Relaxed structures: Pnnm CrB4(100) on Imma Zn2SnO4(001) [spinel (100)]

5 cells of CrB4(100) on 2 of Zn2SnO4(001), with [01-1] along [100]; the film is strained by +0.0% and −3.7% in the plane and +0.8% along its normal. The learned potential PET-MAD placed the film on the substrate, for up to three pairs of terminations. DFT then relaxed up to 6 Å on each side of the interface, with the rest of the substrate held and the rest of the film rigid, and the same atoms of each slab alone.

The interface (100 B, 25 Cr, 96 O, 24 Sn and 48 Zn atoms), relaxed in r2SCAN+rVV10:
293
Lattice="5.9844 0 0 0 12.4719 0 0 0 50.4" pbc="T T F"
O 1.336 4.676 6.74
O 4.644 4.676 6.737
O 1.336 10.912 6.74
O 4.644 10.912 6.737
O 1.316 1.557 6.803
O 4.663 1.557 6.802
O 1.316 7.793 6.803
O 4.663 7.793 6.802
Sn 5.982 3.121 6.949
Sn 5.983 6.23 6.949
Sn 5.982 9.357 6.949
Sn 5.983 12.466 6.949
Zn 2.992 4.674 7.917
Zn 2.992 10.91 7.917
Zn 1.52 1.557 8.949
Zn 4.455 1.558 8.944
Zn 1.52 7.793 8.949
Zn 4.455 7.794 8.944
O 5.979 0.104 8.956
O 5.981 3.012 8.956
O 5.979 6.34 8.956
O 5.981 9.248 8.956
O 2.989 0.082 9.07
O 2.988 3.032 9.071
O 2.989 6.318 9.07
O 2.988 9.268 9.071
Zn -0.001 4.676 9.982
Zn -0.001 10.912 9.982
Sn 2.992 -0.001 11.121
O 1.601 1.558 11.116
O 4.383 1.558 11.117
Sn 2.993 3.117 11.121
Sn 2.992 6.235 11.121
O 1.601 7.794 11.116
O 4.383 7.794 11.117
Sn 2.993 9.353 11.121
O 1.602 4.675 11.162
O 4.38 4.677 11.162
O 1.602 10.911 11.162
O 4.38 10.912 11.162
Zn 0 1.559 12.345
Zn 0 7.795 12.345
O 2.992 3.224 13.161
O 2.992 6.13 13.161
O 2.992 9.46 13.161
O 2.992 12.366 13.161
Zn 1.496 4.677 13.288
Zn 4.488 4.677 13.288
Zn 1.496 10.913 13.288
Zn 4.488 10.913 13.288
O 0 3.224 13.415
O 0 6.13 13.415
O 0 9.46 13.415
O 0 12.366 13.415
Zn 2.992 1.559 14.231
Zn 2.992 7.795 14.231
O 1.399 4.677 15.447
O 4.585 4.677 15.447
O 1.399 10.913 15.447
O 4.585 10.913 15.447
Sn 0 0 15.453
O 1.399 1.559 15.459
O 4.585 1.559 15.459
Sn 0 3.118 15.453
Sn 0 6.236 15.453
O 1.399 7.795 15.459
O 4.585 7.795 15.459
Sn 0 9.354 15.453
Zn 2.992 4.677 16.675
Zn 2.992 10.913 16.675
O 0 0.106 17.491
O 0 3.013 17.491
O 0 6.341 17.491
O 0 9.248 17.491
Zn 1.496 1.559 17.618
Zn 4.488 1.559 17.618
Zn 1.496 7.795 17.618
Zn 4.488 7.795 17.618
O 2.992 0.106 17.745
O 2.992 3.013 17.745
O 2.992 6.341 17.745
O 2.992 9.248 17.745
Zn 0 4.677 18.561
Zn 0 10.913 18.561
Sn 2.992 0 19.783
O 1.593 1.559 19.777
O 4.391 1.559 19.777
Sn 2.992 3.118 19.783
O 1.593 4.677 19.789
O 4.391 4.677 19.789
Sn 2.992 6.236 19.783
O 1.593 7.795 19.777
O 4.391 7.795 19.777
Sn 2.992 9.354 19.783
O 1.593 10.913 19.789
O 4.391 10.913 19.789
Zn 0 1.559 21.005
Zn 0 7.795 21.005
O 2.992 3.224 21.821
O 2.992 6.13 21.821
O 2.992 9.46 21.821
O 2.992 12.366 21.821
Zn 1.496 4.677 21.948
Zn 4.488 4.677 21.948
Zn 1.496 10.913 21.948
Zn 4.488 10.913 21.948
O 0 3.224 22.075
O 0 6.13 22.075
O 0 9.46 22.075
O 0 12.366 22.075
Zn 2.992 1.559 22.891
Zn 2.992 7.795 22.891
Sn 0 0 24.113
O 1.399 1.559 24.118
O 4.585 1.559 24.118
Sn 0 3.118 24.113
O 1.399 4.677 24.107
O 4.585 4.677 24.107
Sn 0 6.236 24.113
O 1.399 7.795 24.118
O 4.585 7.795 24.118
Sn 0 9.354 24.113
O 1.399 10.913 24.107
O 4.585 10.913 24.107
Zn 2.992 4.677 25.334
Zn 2.992 10.913 25.334
O 5.959 2.981 26.14
O 5.958 0.107 26.151
O 0.015 6.351 26.152
O 0.018 9.247 26.158
Zn 1.456 1.547 26.299
Zn 4.452 1.548 26.259
Zn 1.498 7.792 26.275
Zn 4.519 7.804 26.266
O 2.968 0.101 26.442
O 2.947 2.983 26.412
O 2.996 6.365 26.373
O 2.998 9.234 26.399
Zn 5.981 4.651 27.159
Zn 5.976 10.923 27.214
O 4.404 4.592 28.329
Sn 2.985 3.111 28.445
O 1.546 4.68 28.437
Sn 3.087 6.168 28.373
Sn 3.035 9.376 28.405
Sn 2.946 0.003 28.475
O 1.508 1.549 28.512
O 4.363 1.547 28.532
O 4.469 7.803 28.455
O 1.561 10.894 28.465
O 4.414 10.953 28.477
O 1.674 7.762 28.587
Zn 5.888 1.498 29.819
Zn 5.974 7.687 29.789
O 3.226 6.09 30.321
O 2.712 3.208 30.442
Zn 1.108 4.455 30.42
O 3.05 9.588 30.41
O 2.894 12.342 30.499
Zn 1.432 10.934 30.616
Zn 4.493 10.885 30.688
O 0.172 9.326 30.934
Zn 2.654 7.759 31.004
O 5.853 12.309 30.991
O 5.587 3.265 31.17
O 0.506 6.114 31.219
Zn 3.967 4.604 31.326
Zn 2.744 1.524 31.634
B 0.357 9.075 32.389
B 5.764 12.388 32.534
B 5.545 3.243 32.665
B 0.634 5.936 32.663
B 3.463 7.64 32.869
B 1.898 8.288 32.946
B 1.174 2.433 32.982
B 2.327 5.041 32.968
B 1.265 0.698 33.117
B 4.256 0.804 33.071
B 2.589 3.357 33.122
B 3.778 5.956 33.103
B 4.96 8.394 33.23
B 0.027 10.649 33.25
B 4.068 2.565 33.401
B 2.892 10.852 33.359
B 2.76 0.058 33.519
B 5.205 5.121 33.517
B 1.542 9.935 33.494
B 0.376 7.463 33.55
Cr 0.948 4.134 34.122
Cr 5.752 1.586 34.156
Cr 2.152 6.607 34.25
Cr 4.529 11.611 34.235
Cr 3.333 9.101 34.325
B 1.552 0.684 34.997
B 2.734 3.206 35.035
B 3.963 5.7 34.996
B 5.134 8.181 35.029
B 0.315 10.677 35.034
B 4.236 2.412 35.285
B 5.437 4.91 35.288
B 0.652 7.41 35.348
B 1.815 9.891 35.354
B 3.026 12.386 35.356
B 1.217 2.403 35.533
B 2.435 4.917 35.533
B 0.037 12.383 35.547
B 3.633 7.393 35.565
B 4.814 9.889 35.574
B 5.728 3.207 35.834
B 4.538 0.7 35.85
B 0.955 5.7 35.867
B 2.16 8.191 35.892
B 3.333 10.68 35.856
Cr 2.766 1.632 36.588
Cr 3.969 4.105 36.583
Cr 5.165 6.597 36.611
Cr 0.361 9.099 36.623
Cr 1.557 11.599 36.617
B 5.777 0.035 37.383
B 0.99 2.529 37.383
B 2.186 5.024 37.383
B 3.383 7.518 37.383
B 4.58 10.012 37.383
B 4.291 0.826 37.685
B 5.488 3.32 37.685
B 0.7 5.815 37.685
B 1.897 8.309 37.685
B 3.094 10.803 37.685
B 1.298 0.825 37.923
B 2.495 3.319 37.923
B 3.692 5.814 37.923
B 4.889 8.308 37.923
B 0.102 10.802 37.923
B 2.784 0.034 38.225
B 3.981 2.529 38.225
B 5.178 5.023 38.225
B 0.391 7.517 38.225
B 1.588 10.012 38.225
Cr 5.752 1.616 38.989
Cr 0.965 4.11 38.989
Cr 2.162 6.605 38.989
Cr 3.359 9.099 38.989
Cr 4.556 11.594 38.989
B 1.527 0.709 39.754
B 2.724 3.203 39.754
B 3.921 5.697 39.754
B 5.117 8.192 39.754
B 0.33 10.686 39.754
B 4.217 2.414 40.052
B 5.414 4.908 40.052
B 0.626 7.403 40.052
B 1.823 9.897 40.052
B 3.02 12.392 40.052
B 1.212 2.424 40.333
B 2.409 4.918 40.333
B 3.606 7.412 40.333
B 4.803 9.907 40.333
B 0.015 12.401 40.333
B 4.518 0.711 40.555
B 5.715 3.205 40.555
B 0.927 5.699 40.555
B 2.124 8.194 40.555
B 3.321 10.688 40.555
Cr 2.773 1.607 41.33
Cr 3.97 4.101 41.33
Cr 5.167 6.595 41.33
Cr 0.379 9.09 41.33
Cr 1.576 11.584 41.33
B 5.829 0.001 42.216
B 1.042 2.495 42.216
B 2.239 4.99 42.216
B 3.435 7.484 42.216
B 4.632 9.979 42.216
B 4.303 0.829 42.527
B 5.5 3.323 42.527
B 0.712 5.818 42.527
B 1.909 8.312 42.527
B 3.106 10.806 42.527
B 1.328 0.797 42.706
B 2.525 3.292 42.706
B 3.722 5.786 42.706
B 4.919 8.28 42.706
B 0.131 10.775 42.706
B 2.832 0.015 42.855
B 4.029 2.509 42.855
B 5.226 5.004 42.855
B 0.438 7.498 42.855
B 1.635 9.992 42.855
Cr 5.762 1.623 43.695
Cr 0.974 4.118 43.695
Cr 2.171 6.612 43.695
Cr 3.368 9.107 43.695
Cr 4.565 11.601 43.695

The strained slab of Pnnm CrB4(100) alone (100 B and 25 Cr atoms), relaxed in r2SCAN+rVV10:
125
Lattice="5.9844 0 0 0 12.4719 0 0 0 25.6" pbc="T T F"
B 0.501 9.017 7.236
B 3.489 7.629 7.417
B 5.73 12.348 7.446
B 1.947 8.333 7.52
B 1.124 2.421 7.606
B 2.373 4.976 7.615
B 3.785 5.91 7.638
B 1.261 0.707 7.665
B 4.253 0.717 7.686
B 2.553 3.289 7.655
B 4.989 8.375 7.765
B 0.067 10.646 7.794
B 5.367 3.327 7.905
B 0.612 5.87 7.895
B 3.941 2.43 8.122
B 2.871 10.861 8.076
B 2.745 0.086 8.228
B 5.142 5.026 8.177
B 0.428 7.516 8.226
B 1.545 9.952 8.285
Cr 5.756 1.556 8.846
Cr 0.987 4.096 8.813
Cr 2.213 6.605 8.857
Cr 3.371 9.088 8.948
Cr 4.532 11.556 8.926
B 4.002 5.664 9.645
B 1.578 0.648 9.655
B 2.772 3.139 9.652
B 5.185 8.146 9.665
B 0.373 10.63 9.684
B 4.249 2.369 9.971
B 5.457 4.885 9.992
B 0.693 7.378 10.022
B 3.043 12.358 10.014
B 1.867 9.852 10.052
B 1.258 2.352 10.197
B 2.49 4.868 10.178
B 3.685 7.365 10.209
B 4.867 9.849 10.205
B 0.069 12.339 10.22
B 4.562 0.656 10.528
B 5.76 3.155 10.522
B 1 5.665 10.539
B 2.208 8.158 10.547
B 3.385 10.639 10.549
Cr 2.792 1.587 11.282
Cr 4 4.069 11.261
Cr 5.208 6.563 11.278
Cr 0.401 9.054 11.293
Cr 1.591 11.56 11.3
B 1.025 2.491 12.052
B 2.222 4.985 12.052
B 3.419 7.48 12.052
B 4.616 9.974 12.052
B 5.813 12.469 12.052
B 4.327 0.788 12.354
B 5.524 3.282 12.354
B 0.736 5.776 12.354
B 1.933 8.271 12.354
B 3.13 10.765 12.354
B 1.334 0.786 12.593
B 2.531 3.281 12.593
B 3.728 5.775 12.593
B 4.925 8.27 12.593
B 0.138 10.764 12.593
B 4.017 2.49 12.895
B 5.214 4.985 12.895
B 0.427 7.479 12.895
B 1.623 9.973 12.895
B 2.82 12.468 12.895
Cr 5.788 1.578 13.659
Cr 1.001 4.072 13.659
Cr 2.198 6.566 13.659
Cr 3.395 9.061 13.659
Cr 4.591 11.555 13.659
B 1.563 0.67 14.424
B 2.76 3.165 14.424
B 3.957 5.659 14.424
B 5.153 8.154 14.424
B 0.366 10.648 14.424
B 4.253 2.376 14.721
B 5.45 4.87 14.721
B 0.662 7.364 14.721
B 1.859 9.859 14.721
B 3.056 12.353 14.721
B 1.248 2.385 15.003
B 2.445 4.88 15.003
B 3.642 7.374 15.003
B 4.839 9.868 15.003
B 0.051 12.363 15.003
B 4.554 0.672 15.225
B 5.751 3.167 15.225
B 0.963 5.661 15.225
B 2.16 8.155 15.225
B 3.357 10.65 15.225
Cr 2.809 1.568 16
Cr 4.006 4.063 16
Cr 5.202 6.557 16
Cr 0.415 9.051 16
Cr 1.612 11.546 16
B 1.078 2.457 16.885
B 2.275 4.952 16.885
B 3.471 7.446 16.885
B 4.668 9.94 16.885
B 5.865 12.435 16.885
B 4.339 0.79 17.196
B 5.536 3.285 17.196
B 0.748 5.779 17.196
B 1.945 8.274 17.196
B 3.142 10.768 17.196
B 1.364 0.759 17.376
B 2.561 3.253 17.376
B 3.758 5.748 17.376
B 4.955 8.242 17.376
B 0.167 10.737 17.376
B 4.065 2.471 17.525
B 5.261 4.965 17.525
B 0.474 7.46 17.525
B 1.671 9.954 17.525
B 2.868 12.449 17.525
Cr 5.798 1.585 18.365
Cr 1.01 4.079 18.365
Cr 2.207 6.574 18.365
Cr 3.404 9.068 18.365
Cr 4.601 11.562 18.365
